Relaxed crystal structures

NiCu2Zn2 (I4/mmm), relaxed in r2SCAN:
{"group": "I4/mmm", "cell": {"a": 2.634, "c": 17.149}, "sites": [["Ni", "2a", 0, 0, 0], ["Zn", "4e", 0, 0, 0.4032], ["Cu", "4e", 0, 0, 0.2004]]}

NiCu3Ga (Cm), relaxed in r2SCAN:
{"group": "Cm", "cell": {"a": 7.85, "b": 3.656, "c": 5.555, "beta": 132.85}, "sites": [["Ga", "2a", 0, 0, 0], ["Ni", "2a", 0.3936, 0, 0.1834], ["Cu", "2a", 0.1933, 0, 0.5867], ["Cu", "2a", 0.5963, 0, 0.7876], ["Cu", "2a", 0.8025, 0, 0.3959]]}

NiCu2Be2 (I4/mmm), relaxed in r2SCAN:
{"group": "I4/mmm", "cell": {"a": 2.638, "c": 13.766}, "sites": [["Ni", "2a", 0, 0, 0], ["Be", "4e", 0, 0, 0.4109], ["Cu", "4e", 0, 0, 0.1883]]}

FeCu2Al2 (I4/mmm), relaxed in r2SCAN:
{"group": "I4/mmm", "cell": {"a": 2.916, "c": 14.179}, "sites": [["Fe", "2a", 0, 0, 0], ["Al", "4e", 0, 0, 0.4048], ["Cu", "4e", 0, 0, 0.1994]]}

FeCu2Al2 (I4/mmm), no spin, relaxed in r2SCAN:
{"group": "I4/mmm", "cell": {"a": 2.899, "c": 14.202}, "sites": [["Fe", "2a", 0, 0, 0], ["Al", "4e", 0, 0, 0.4062], ["Cu", "4e", 0, 0, 0.1988]]}

CoCu2Ga7 (P4/mnc), relaxed in r2SCAN:
{"group": "P4/mnc", "cell": {"a": 6.276, "c": 14.833}, "sites": [["Co", "4e", 0, 0, 0.2968], ["Cu", "8h", 0.2725, 0.0863, 0], ["Ga", "4e", 0, 0, 0.1325], ["Ga", "8g", 0.1498, 0.6498, 0.25], ["Ga", "16i", 0.2064, 0.4135, 0.0988]]}

NiCu2Be2 (P4/mmm), relaxed in r2SCAN:
{"group": "P4/mmm", "cell": {"a": 2.599, "c": 14.217}, "sites": [["Cu", "1a", 0, 0, 0], ["Be", "2h", 0.5, 0.5, 0.1006], ["Ni", "2g", 0, 0, 0.1895], ["Be", "2h", 0.5, 0.5, 0.2785], ["Cu", "2g", 0, 0, 0.3781], ["Cu", "1d", 0.5, 0.5, 0.5]]}

NiCu2Be2 (P4/mbm), relaxed in r2SCAN:
{"group": "P4/mbm", "cell": {"a": 6.151, "c": 2.568}, "sites": [["Ni", "2a", 0, 0, 0], ["Cu", "4h", 0.1616, 0.6616, 0.5], ["Be", "4g", 0.3653, 0.8653, 0]]}
